Relaxed structures from a DFT study of a Si dangling bond (backed by three Si) near the interface of SiO2 on Si0.75Ge0.25(001) strained to Si

They can include metastable forms and reference structures, such as a clean host or a free molecule. Learned potentials proposed many of the starting structures, and made any amorphous part.

A reaction's end (Ge20H6O69Si113, charge +1, net moment 1 μB), relaxed in r2SCAN:
208
Lattice="10.8886 0 0 0 10.8886 0 0.5327 0.1803 30.2467" pbc="T T T"
O 2.785 8.181 0.144
O 8.335 2.648 0.199
Si 9.644 3.474 0.65
Si 4.396 4.134 0.624
Si 1.647 7.078 0.61
Si 3.905 9.306 0.609
Si 1.325 1.226 0.702
Si 7.222 1.522 0.748
Si 9.143 9.112 0.71
Si 7.413 7.431 0.793
H 9.047 4.877 1.181
Si 2.816 5.415 1.856
Si 5.533 8.208 1.944
Si 2.841 0.011 1.983
Si 5.675 2.769 2.022
Si 0.085 8.21 1.952
Si 8.28 10.832 2.083
Si 0.117 2.534 2.219
Si 8.147 5.732 2.199
Si 4.217 1.406 3.321
Si 1.508 4.088 3.328
Si 4.194 6.769 3.275
Si 1.462 9.546 3.349
Si 6.971 4.098 3.432
Si 9.733 6.875 3.45
Si 6.843 9.542 3.403
Si 9.594 1.253 3.521
Si 2.874 2.757 4.714
Si 2.862 8.17 4.665
Si 8.325 2.743 4.801
Ge 0.146 5.407 4.786
Ge 5.527 5.451 4.765
Si 8.279 8.218 4.753
Ge 0.123 10.817 4.85
Ge 5.505 10.915 4.789
Si 4.152 9.502 6.144
Ge 1.518 1.395 6.157
Ge 6.929 1.404 6.189
Si 4.184 4.073 6.17
Si 9.662 4.059 6.198
Ge 1.542 6.836 6.152
Ge 6.943 6.839 6.167
Si 9.61 9.494 6.221
Si 8.303 5.429 7.538
Si 5.538 8.197 7.539
Si 11.003 8.155 7.548
Si 2.844 10.873 7.539
Si 11.019 2.725 7.57
Si 5.547 2.756 7.561
Si 2.872 5.446 7.559
Si 8.291 10.895 7.572
Si 4.184 1.379 8.882
Si 9.64 1.377 8.935
Si 1.514 4.069 8.909
Si 6.947 4.084 8.913
Si 4.205 6.833 8.925
Si 9.652 6.79 8.896
Si 1.479 9.517 8.9
Si 6.913 9.535 8.908
Si 8.294 8.163 10.232
Si 2.884 2.739 10.283
Si 8.3 2.751 10.308
Ge 5.574 5.441 10.305
Ge 11.005 5.404 10.286
Si 2.849 8.202 10.288
Ge 5.523 10.911 10.283
Ge 10.997 10.862 10.309
Ge 1.535 1.373 11.694
Ge 6.89 1.418 11.715
Si 4.219 4.069 11.706
Si 9.656 4.066 11.72
Ge 1.514 6.794 11.686
Ge 6.979 6.833 11.712
Si 9.596 9.474 11.656
Si 4.165 9.568 11.697
Si 10.937 8.105 13.018
Si 5.558 8.238 13.009
Si 8.223 10.825 12.995
Si 11.041 2.72 13.062
Si 2.912 5.434 13.08
Si 8.337 5.434 13.112
Si 2.86 10.906 13.148
Si 5.538 2.785 13.174
Si 9.605 1.289 14.259
Si 1.421 9.431 14.325
Si 1.556 4.059 14.422
Si 4.271 6.887 14.383
Si 6.881 9.531 14.44
Si 6.978 4.138 14.517
Si 9.65 6.803 14.512
Si 4.186 1.422 14.573
Si 10.899 10.755 15.595
Si 8.378 2.654 15.711
Si 2.809 8.162 15.709
Ge 11.092 5.413 15.831
Si 8.278 8.226 15.812
Ge 5.772 5.745 15.854
Ge 5.581 10.921 15.916
Si 3.028 2.975 15.958
O 1.077 0.903 16.288
Si 10.079 3.619 16.994
Si 4.211 4.606 17.096
Si 1.819 6.579 17.132
Si 3.957 9.618 17.104
Si 9.424 9.763 17.108
Si 7.302 1.166 17.162
Si 0.813 2.005 17.449
O 2.321 2.624 17.456
Ge 6.944 7.19 17.505
O 3.03 5.61 17.659
O 8.371 10.909 17.659
H 3.023 10.545 17.802
O 5.021 3.984 18.362
H 9.646 3.985 18.354
O 1.113 7.228 18.445
O 9.998 8.975 18.428
O 6.807 2.019 18.461
Si 5.348 8.579 18.619
O 11.201 1.191 18.756
Si 6.327 3.418 19.119
O 7.553 4.488 19.151
O 9.6 6.423 19.187
Si 10.638 7.68 19.177
Si 8.018 6.039 19.38
O 5.942 9.875 19.458
O 4.774 7.543 19.764
Si 10.923 1.244 20.346
O 5.859 3.128 20.621
O 9.334 1.195 20.716
O 11.046 8.143 20.672
O 0.677 2.624 20.857
O 4.646 0.811 21.017
O 7.754 6.354 20.965
Si 5.641 10.433 20.957
O 0.701 10.79 20.98
O 3.264 3.001 21.226
Si 4.573 7.689 21.371
Si 4.716 2.367 21.466
O 1.589 4.99 21.607
Si 10.929 9.451 21.616
O 7.037 10.925 21.582
O 3.044 7.293 21.715
Si 8.597 0.27 21.837
Si 1.78 3.369 21.762
O 4.939 9.219 21.781
O 9.346 9.724 21.857
O 5.53 6.693 22.203
Si 7.026 6.128 22.4
Si 2.334 6.091 22.529
O 7.009 4.565 22.851
O 5.205 2.555 23.003
O 0.769 9.174 23.023
O 8.755 0.976 23.278
O 1.509 2.842 23.264
O 3.488 5.264 23.314
O 7.717 6.974 23.601
O 1.351 6.699 23.654
Si 6.22 3.522 23.818
H 2.004 3.223 23.997
Si 0.667 8.06 24.182
O 10.031 7.726 24.519
Si 8.091 1.22 24.719
O 7.216 2.58 24.674
Si 3.934 5.128 24.847
O 5.371 4.407 24.883
Si 8.579 7.226 24.941
O 7.18 10.818 25.138
O 2.784 4.163 25.48
O 1.369 8.616 25.513
O 4.012 6.569 25.564
O 9.312 1.441 25.764
O 8.696 5.826 25.775
O 7.953 8.381 25.901
O 5.428 8.827 25.909
Si 6.867 9.563 26.122
H 2.827 10.618 26.065
O 0.74 2.735 26.388
Si 4.532 7.672 26.629
Si 2.151 9.454 26.645
Si 2.044 3.595 26.79
Si 10.143 2.259 26.868
O 9.323 3.619 27.237
Si 8.946 5.202 27.241
O 3.255 8.428 27.286
O 3.097 2.662 27.583
O 6.885 10.182 27.632
O 5.307 4.17 27.657
O 1.672 4.881 27.696
O 5.4 6.86 27.747
O 1.099 9.981 27.768
O 5.344 1.464 27.974
O 10.169 6.021 27.962
O 10.363 1.226 28.115
O 7.608 5.413 28.124
Si 4.558 2.848 28.242
Si 6.013 5.48 28.33
Si 6.115 0.229 28.696
Si 0.613 5.514 28.722
Si 11.026 10.784 28.779
O 9.908 9.763 29.386
O 5.061 10.198 29.521
O 1.351 6.678 29.554
O 7.189 0.908 29.696
O 11.025 4.292 29.697
O 4.405 3.147 29.833
O 5.735 5.411 29.938
H 2.363 2.376 29.977
O 0.949 0.332 30.112

A reaction's end (Ge20H6O69Si113, charge +1, net moment 1 μB), relaxed in r2SCAN:
208
Lattice="10.8886 0 0 0 10.8886 0 0.5327 0.1803 30.2467" pbc="T T T"
O 2.771 8.209 0.102
O 8.312 2.671 0.228
Si 3.651 9.526 0.415
Si 4.421 4.131 0.607
Si 1.627 7.086 0.59
Si 1.259 1.327 0.691
Si 9.172 9.103 0.718
Si 7.226 1.542 0.76
Si 9.426 3.744 0.813
Si 7.552 7.311 0.791
H 4.962 8.946 1.174
Si 2.811 5.401 1.817
Si 2.764 0.099 2.002
Si 5.686 2.779 2.04
Si 8.345 5.467 1.999
Si 0.096 8.194 1.968
Si 8.302 10.832 2.077
Si 10.918 2.611 2.173
Si 5.812 7.995 2.16
Si 4.247 1.404 3.322
Si 1.508 4.059 3.309
Si 4.171 6.725 3.286
Si 7 4.125 3.418
Si 9.718 6.788 3.383
Si 1.466 9.534 3.35
Si 9.619 1.259 3.514
Si 6.938 9.556 3.481
Si 2.883 2.745 4.705
Si 2.878 8.172 4.667
Si 8.322 2.732 4.788
Ge 0.163 5.393 4.767
Ge 5.548 5.426 4.769
Si 8.348 8.156 4.759
Ge 0.133 10.815 4.848
Ge 5.517 10.903 4.802
Ge 1.549 6.822 6.142
Ge 1.531 1.387 6.155
Ge 6.944 1.398 6.193
Si 9.673 4.045 6.182
Si 4.193 4.057 6.168
Ge 6.956 6.827 6.168
Si 4.168 9.49 6.152
Si 9.643 9.468 6.221
Si 8.316 5.411 7.533
Si 5.554 8.184 7.542
Si 2.854 10.865 7.539
Si 0.136 2.715 7.564
Si 5.557 2.744 7.563
Si 2.88 5.432 7.552
Si 0.139 8.139 7.555
Si 8.305 10.872 7.562
Si 4.194 1.368 8.883
Si 9.65 1.36 8.928
Si 1.521 4.058 8.904
Si 6.959 4.071 8.912
Si 4.216 6.818 8.921
Si 9.662 6.776 8.892
Si 1.496 9.505 8.904
Si 6.925 9.524 8.909
Si 8.305 8.149 10.23
Si 2.89 2.728 10.28
Si 8.309 2.734 10.304
Ge 5.584 5.428 10.302
Ge 11.012 5.391 10.285
Si 2.864 8.188 10.289
Ge 5.533 10.899 10.282
Ge 11.006 10.85 10.307
Ge 1.542 1.363 11.692
Ge 6.898 1.407 11.714
Si 4.226 4.059 11.703
Si 9.663 4.053 11.717
Ge 1.521 6.783 11.685
Ge 6.986 6.822 11.71
Si 9.603 9.463 11.654
Si 4.175 9.556 11.697
Si 10.943 8.094 13.017
Si 5.565 8.226 13.01
Si 8.229 10.813 12.994
Si 11.046 2.709 13.061
Si 2.918 5.423 13.079
Si 8.342 5.422 13.109
Si 2.866 10.895 13.146
Si 5.543 2.775 13.171
Si 9.609 1.28 14.258
Si 1.424 9.422 14.324
Si 1.56 4.05 14.419
Si 4.274 6.877 14.383
Si 6.887 9.521 14.439
Si 6.981 4.128 14.515
Si 9.653 6.793 14.51
Si 4.19 1.414 14.569
Si 10.902 10.745 15.594
Si 8.38 2.644 15.71
Si 2.81 8.152 15.709
Ge 11.096 5.406 15.828
Si 8.279 8.214 15.813
Ge 5.775 5.735 15.853
Ge 5.586 10.913 15.911
Si 3.031 2.967 15.956
O 1.077 0.893 16.289
Si 10.081 3.613 16.991
Si 4.212 4.597 17.093
Si 1.818 6.571 17.135
Si 3.959 9.613 17.096
Si 9.425 9.753 17.107
Si 7.303 1.158 17.163
Si 0.814 1.999 17.447
O 2.322 2.616 17.453
Ge 6.941 7.18 17.506
O 3.031 5.601 17.658
O 8.373 10.9 17.658
H 3.025 10.54 17.794
O 5.022 3.975 18.358
H 9.647 3.981 18.351
O 1.109 7.214 18.45
O 9.999 8.966 18.427
O 6.807 2.008 18.462
Si 5.342 8.572 18.614
O 11.201 1.192 18.757
Si 6.325 3.408 19.118
O 7.552 4.477 19.152
O 9.593 6.417 19.195
Si 10.635 7.672 19.18
Si 8.012 6.03 19.383
O 5.941 9.864 19.456
O 4.748 7.544 19.756
Si 10.917 1.242 20.345
O 5.851 3.122 20.62
O 9.326 1.191 20.707
O 11.037 8.14 20.675
O 0.669 2.617 20.868
O 4.638 0.806 21.003
O 7.737 6.343 20.967
Si 5.633 10.427 20.951
O 0.694 10.787 20.977
O 3.255 2.994 21.231
Si 4.55 7.689 21.363
Si 4.708 2.358 21.462
O 1.584 4.986 21.608
Si 10.921 9.451 21.616
O 7.027 10.92 21.578
O 3.022 7.295 21.715
Si 8.587 0.273 21.832
Si 1.773 3.366 21.77
O 4.925 9.216 21.775
O 9.339 9.728 21.862
O 5.503 6.687 22.189
Si 6.999 6.128 22.398
Si 2.315 6.093 22.532
O 6.973 4.572 22.866
O 5.196 2.537 23
O 0.763 9.179 23.023
O 8.741 0.994 23.266
O 1.503 2.847 23.275
O 3.463 5.277 23.335
O 1.319 6.697 23.645
O 7.68 6.99 23.593
Si 6.19 3.518 23.825
H 1.963 3.256 24.015
Si 0.643 8.061 24.176
O 10.001 7.74 24.496
Si 8.09 1.24 24.712
O 7.201 2.59 24.678
O 5.319 4.373 24.893
Si 3.91 5.149 24.87
Si 8.555 7.232 24.927
O 7.19 10.832 25.139
O 2.723 4.255 25.536
O 1.342 8.598 25.515
O 4.049 6.597 25.565
O 9.316 1.468 25.747
O 8.671 5.827 25.748
O 7.937 8.384 25.9
O 5.419 8.873 25.915
H 2.8 10.615 26.017
Si 6.871 9.582 26.12
O 0.743 2.73 26.411
Si 4.536 7.708 26.633
Si 2.13 9.46 26.622
Si 2.033 3.6 26.836
Si 10.134 2.274 26.871
O 9.317 3.638 27.23
Si 8.949 5.224 27.219
O 3.245 8.451 27.277
O 3.143 2.659 27.544
O 5.294 4.257 27.634
O 6.896 10.201 27.636
O 1.092 10.003 27.749
O 1.648 4.796 27.847
O 5.41 6.927 27.771
O 5.452 1.563 27.885
O 10.192 6.052 27.886
O 10.326 1.226 28.108
O 7.62 5.458 28.114
Si 4.598 2.901 28.195
Si 6.027 5.537 28.332
Si 6.123 0.301 28.644
Si 0.561 5.541 28.77
Si 11.026 10.806 28.769
O 9.935 9.772 29.401
O 4.929 10.326 29.377
O 1.338 6.749 29.516
O 7.141 0.889 29.744
O 4.461 3.145 29.798
O 10.874 4.468 29.829
O 5.755 5.432 29.94
H 2.38 2.452 29.985
O 0.994 0.372 30.067

A reaction's end (Ge20H6O69Si113, charge +1, net moment 1 μB), relaxed in r2SCAN:
208
Lattice="10.8886 0 0 0 10.8886 0 0.5327 0.1803 30.2467" pbc="T T T"
O 2.829 8.19 0.128
O 8.323 2.716 0.224
Si 9.231 8.779 0.522
Si 4.391 4.143 0.613
Si 1.698 7.073 0.572
Si 3.933 9.325 0.597
Si 1.249 1.242 0.67
Si 7.217 1.615 0.745
Si 9.438 3.782 0.823
Si 7.402 7.285 0.778
H 9.101 10.181 1.384
Si 2.826 5.415 1.844
Si 2.815 0.036 1.937
Si 5.566 8.205 1.918
Si 5.646 2.791 2.035
Si 8.311 5.489 1.994
Si 0.138 8.136 1.954
Si 0.066 2.622 2.143
Si 8.158 0.167 2.3
Si 4.198 1.401 3.302
Si 1.507 4.075 3.31
Si 4.2 6.781 3.258
Si 1.455 9.569 3.319
Si 6.971 4.143 3.409
Si 9.692 6.798 3.373
Si 6.844 9.501 3.42
Si 9.665 1.366 3.591
Si 2.857 8.184 4.641
Si 2.876 2.76 4.704
Si 8.311 8.178 4.723
Ge 5.498 0.032 4.776
Si 8.299 2.798 4.821
Ge 0.148 5.411 4.758
Ge 5.522 5.457 4.752
Ge 0.133 10.819 4.855
Ge 1.537 6.841 6.129
Si 4.147 9.506 6.133
Ge 1.528 1.403 6.157
Ge 6.928 1.407 6.18
Si 4.184 4.079 6.158
Si 9.668 4.089 6.203
Ge 6.943 6.841 6.152
Si 9.609 9.482 6.2
Si 2.866 5.45 7.543
Si 8.303 5.446 7.541
Si 5.539 8.201 7.525
Si 11.007 8.158 7.536
Si 2.85 10.881 7.537
Si 11.016 2.73 7.563
Si 5.545 2.761 7.552
Si 8.29 10.889 7.553
Si 4.186 1.388 8.88
Si 9.637 1.375 8.921
Si 1.511 4.076 8.9
Si 6.948 4.087 8.905
Si 4.203 6.834 8.91
Si 9.653 6.804 8.896
Si 1.48 9.52 8.891
Si 6.909 9.54 8.899
Si 8.291 8.172 10.228
Si 2.88 2.746 10.277
Si 8.298 2.75 10.298
Ge 5.571 5.444 10.294
Ge 11.002 5.409 10.281
Si 2.85 8.204 10.279
Ge 5.523 10.916 10.278
Ge 10.995 10.865 10.3
Ge 1.532 1.377 11.686
Ge 6.891 1.421 11.711
Si 4.217 4.074 11.701
Si 9.653 4.067 11.712
Ge 1.514 6.797 11.68
Ge 6.975 6.836 11.703
Si 9.593 9.48 11.653
Si 4.163 9.57 11.689
Si 10.934 8.108 13.012
Si 5.554 8.24 13.004
Si 8.222 10.83 12.995
Si 11.036 2.722 13.056
Si 2.91 5.437 13.076
Si 8.333 5.435 13.104
Si 2.857 10.909 13.141
Si 5.536 2.788 13.169
Si 9.603 1.294 14.26
Si 1.417 9.434 14.321
Si 1.553 4.061 14.415
Si 4.267 6.891 14.38
Si 6.879 9.531 14.436
Si 6.975 4.14 14.513
Si 9.647 6.804 14.506
Si 4.184 1.424 14.566
Si 10.896 10.755 15.594
Si 8.373 2.657 15.713
Si 2.804 8.164 15.707
Ge 11.089 5.414 15.825
Si 8.273 8.224 15.81
Ge 5.77 5.747 15.85
Ge 5.578 10.922 15.912
Si 3.025 2.978 15.951
O 1.074 0.898 16.294
Si 10.078 3.62 16.993
Si 4.207 4.607 17.089
Si 1.813 6.58 17.13
Si 3.955 9.618 17.101
Si 9.419 9.761 17.107
Si 7.296 1.166 17.162
O 2.319 2.626 17.45
Si 0.812 2.006 17.45
Ge 6.941 7.185 17.506
O 3.026 5.61 17.654
O 8.368 10.909 17.656
H 3.023 10.545 17.801
O 5.017 3.983 18.354
H 9.649 3.991 18.352
O 1.104 7.223 18.445
O 9.993 8.973 18.427
O 6.798 2.014 18.464
Si 5.344 8.575 18.615
O 11.208 1.2 18.765
Si 6.319 3.416 19.117
O 7.549 4.481 19.147
O 9.592 6.424 19.197
Si 10.633 7.68 19.18
Si 8.012 6.032 19.386
O 5.942 9.869 19.453
O 4.767 7.542 19.762
Si 10.922 1.244 20.353
O 5.845 3.137 20.62
O 9.33 1.19 20.71
O 11.041 8.146 20.674
O 0.669 2.62 20.881
Si 5.637 10.432 20.949
O 4.643 0.813 20.999
O 7.743 6.332 20.973
O 0.699 10.79 20.986
O 3.254 2.996 21.244
Si 4.565 7.691 21.368
Si 4.71 2.363 21.465
O 1.582 4.989 21.629
Si 10.926 9.451 21.623
O 7.032 10.92 21.577
O 3.039 7.287 21.715
Si 8.591 0.271 21.835
Si 1.772 3.368 21.785
O 4.927 9.223 21.773
O 9.344 9.726 21.868
O 5.522 6.702 22.206
Si 7.012 6.125 22.409
Si 2.336 6.091 22.542
O 6.974 4.569 22.881
O 5.207 2.53 23.002
O 0.768 9.174 23.03
O 8.746 0.991 23.269
O 1.502 2.846 23.289
O 3.485 5.261 23.331
O 7.711 6.976 23.602
O 1.369 6.708 23.674
Si 6.196 3.507 23.835
H 1.946 3.272 24.029
Si 0.67 8.064 24.194
O 10.035 7.711 24.514
Si 8.1 1.228 24.718
O 7.207 2.576 24.687
O 5.321 4.35 24.91
Si 3.917 5.134 24.869
Si 8.583 7.214 24.938
O 7.208 10.815 25.146
O 2.717 4.254 25.535
O 1.355 8.628 25.532
O 4.066 6.585 25.556
O 9.33 1.46 25.747
O 8.688 5.807 25.76
O 7.973 8.372 25.908
O 5.456 8.849 25.94
H 2.863 10.603 26.047
Si 6.905 9.567 26.138
O 0.77 2.692 26.429
Si 4.567 7.676 26.639
Si 2.18 9.453 26.644
Si 2.062 3.571 26.838
Si 10.154 2.247 26.877
O 9.354 3.618 27.246
Si 8.985 5.205 27.23
O 3.275 8.417 27.283
O 3.191 2.627 27.506
O 6.952 10.189 27.647
O 5.375 4.175 27.664
O 5.436 6.863 27.756
O 1.166 10.009 27.792
O 1.686 4.751 27.871
O 10.24 6.039 27.872
O 5.446 1.492 28.017
O 10.328 1.176 28.104
O 7.665 5.439 28.14
Si 4.611 2.856 28.234
Si 6.066 5.488 28.339
Si 6.189 0.233 28.719
Si 0.607 5.537 28.768
Si 11.023 10.759 28.77
O 9.925 9.645 29.296
O 1.39 6.755 29.493
O 5.106 10.21 29.514
O 7.273 0.862 29.747
O 4.372 3.177 29.813
H 2.295 2.299 29.858
O 10.896 4.504 29.851
O 5.771 5.409 29.945
O 0.837 0.301 30.164

A reaction's end (Ge20H6O69Si113, charge +1, net moment 1 μB), relaxed in r2SCAN:
208
Lattice="10.8886 0 0 0 10.8886 0 0.5327 0.1803 30.2467" pbc="T T T"
O 8.336 2.709 0.249
O 2.819 8.2 0.154
Si 4.408 4.117 0.617
Si 1.66 7.104 0.578
Si 3.942 9.323 0.614
Si 1.283 1.277 0.692
Si 7.255 1.566 0.746
Si 7.454 7.375 0.742
Si 9.143 9.104 0.726
Si 9.453 3.782 0.822
Si 2.819 5.418 1.84
Si 5.587 8.203 1.933
Si 2.831 0.043 1.962
Si 5.685 2.771 2.045
Si 8.324 5.526 1.96
Si 0.096 8.207 1.958
Si 8.298 10.849 2.088
Si 0.06 2.611 2.169
Si 4.208 6.779 3.245
Si 4.22 1.405 3.312
Si 1.508 4.075 3.307
Si 1.475 9.556 3.327
Si 7.003 4.151 3.382
Si 9.704 6.808 3.363
Si 6.857 9.551 3.395
Si 9.62 1.283 3.501
Si 2.881 2.761 4.708
Ge 5.539 5.453 4.739
Si 2.874 8.174 4.653
Si 8.302 8.188 4.709
Si 8.315 2.759 4.778
Ge 0.146 5.414 4.754
Ge 0.129 10.822 4.836
Ge 5.513 10.914 4.782
Ge 1.523 1.395 6.141
Si 4.198 4.082 6.145
Ge 1.54 6.834 6.122
Ge 6.949 6.84 6.138
Si 4.161 9.504 6.13
Ge 6.935 1.409 6.167
Si 9.669 4.063 6.169
Si 9.616 9.48 6.182
Si 2.875 5.447 7.543
Si 8.309 5.431 7.524
Si 5.546 8.196 7.53
Si 11.011 8.155 7.534
Si 2.85 10.874 7.534
Si 8.297 10.888 7.549
Si 11.019 2.727 7.56
Si 5.554 2.76 7.551
Si 4.189 1.384 8.867
Si 9.642 1.372 8.914
Si 1.52 4.07 8.89
Si 6.954 4.085 8.897
Si 4.209 6.831 8.907
Si 9.656 6.793 8.879
Si 1.484 9.515 8.886
Si 6.92 9.536 8.892
Si 8.298 8.162 10.228
Si 2.886 2.74 10.28
Si 8.303 2.747 10.302
Ge 5.578 5.441 10.299
Ge 11.01 5.406 10.279
Si 2.854 8.2 10.285
Ge 5.529 10.913 10.276
Ge 11 10.862 10.303
Si 9.6 9.474 11.649
Ge 1.537 1.372 11.684
Ge 6.892 1.418 11.707
Si 4.223 4.07 11.697
Si 9.66 4.066 11.708
Ge 1.518 6.792 11.68
Ge 6.98 6.832 11.703
Si 4.169 9.569 11.686
Si 10.939 8.104 13.019
Si 5.559 8.237 13.01
Si 8.225 10.823 12.995
Si 11.042 2.719 13.061
Si 2.915 5.432 13.081
Si 8.339 5.432 13.109
Si 2.862 10.905 13.146
Si 5.54 2.785 13.175
Si 9.606 1.29 14.257
Si 1.424 9.431 14.323
Si 1.558 4.057 14.419
Si 4.271 6.886 14.382
Si 6.884 9.529 14.439
Si 6.98 4.138 14.516
Si 9.651 6.801 14.51
Si 4.186 1.421 14.569
Si 10.899 10.754 15.596
Si 8.379 2.652 15.715
Si 2.808 8.16 15.712
Ge 11.095 5.411 15.831
Si 8.275 8.221 15.818
Ge 5.774 5.746 15.858
Ge 5.582 10.92 15.916
Si 3.029 2.974 15.961
O 1.073 0.904 16.288
Si 10.08 3.619 16.997
Si 4.213 4.604 17.098
Si 1.818 6.578 17.137
Si 3.957 9.618 17.103
Si 9.424 9.758 17.111
Si 7.302 1.164 17.166
Si 0.812 2.003 17.454
O 2.32 2.623 17.456
Ge 6.943 7.185 17.514
O 3.031 5.608 17.658
O 8.372 10.906 17.657
H 3.022 10.548 17.794
O 5.024 3.981 18.36
H 9.648 3.99 18.355
O 1.109 7.223 18.448
O 10 8.971 18.427
O 6.807 2.016 18.463
Si 5.34 8.574 18.623
O 11.2 1.192 18.759
Si 6.326 3.414 19.125
O 7.554 4.482 19.15
O 9.597 6.423 19.193
Si 10.638 7.679 19.186
Si 8.018 6.032 19.392
O 5.935 9.87 19.457
O 4.758 7.54 19.763
Si 10.925 1.243 20.353
O 5.854 3.126 20.624
O 9.336 1.19 20.717
O 11.044 8.146 20.677
O 0.68 2.621 20.864
O 4.65 0.807 21.018
O 7.75 6.34 20.974
Si 5.641 10.425 20.96
O 0.708 10.788 20.979
O 3.263 2.994 21.232
Si 4.563 7.681 21.374
Si 4.715 2.362 21.475
O 1.588 4.986 21.617
Si 10.939 9.453 21.628
O 7.043 10.908 21.574
O 3.036 7.286 21.723
Si 8.598 0.27 21.845
Si 1.781 3.366 21.775
O 4.936 9.21 21.779
O 9.358 9.729 21.875
O 5.52 6.68 22.195
Si 7.016 6.122 22.412
Si 2.327 6.087 22.546
O 6.996 4.563 22.87
O 5.205 2.546 23.009
O 0.791 9.177 23.026
O 8.74 0.992 23.276
O 1.508 2.838 23.275
O 3.472 5.258 23.338
O 7.7 6.983 23.601
O 1.337 6.698 23.66
Si 6.207 3.517 23.838
H 1.967 3.239 24.02
Si 0.664 8.066 24.19
O 10.018 7.752 24.49
Si 8.088 1.22 24.728
O 7.205 2.577 24.691
O 5.346 4.391 24.897
Si 3.918 5.134 24.875
Si 8.58 7.228 24.935
O 7.186 10.809 25.136
O 2.752 4.21 25.534
O 1.358 8.605 25.528
O 4.027 6.588 25.56
O 8.716 5.819 25.744
O 9.314 1.437 25.761
O 7.955 8.372 25.909
O 5.435 8.839 25.938
Si 6.881 9.564 26.137
H 2.816 10.608 26.07
O 0.754 2.7 26.38
Si 4.538 7.676 26.644
Si 2.144 9.446 26.66
Si 2.031 3.578 26.831
Si 10.153 2.247 26.869
O 9.357 3.621 27.223
Si 8.964 5.198 27.217
O 3.255 8.424 27.296
O 3.107 2.629 27.575
O 6.924 10.194 27.641
O 5.28 4.168 27.65
O 1.626 4.799 27.803
O 5.4 6.851 27.756
O 1.097 9.973 27.785
O 10.173 6.046 27.923
O 5.37 1.463 27.965
O 10.355 1.212 28.112
O 7.601 5.37 28.064
Si 4.561 2.834 28.24
Si 6.017 5.462 28.318
Si 6.155 0.247 28.702
Si 0.578 5.549 28.768
Si 11.021 10.782 28.792
O 9.907 9.758 29.401
O 1.38 6.753 29.497
O 5.105 10.213 29.53
H 7.702 7.321 29.556
O 7.223 0.947 29.693
O 4.414 3.126 29.834
O 10.925 4.477 29.847
H 2.338 2.4 29.948
O 5.76 5.382 29.93
O 0.945 0.339 30.118
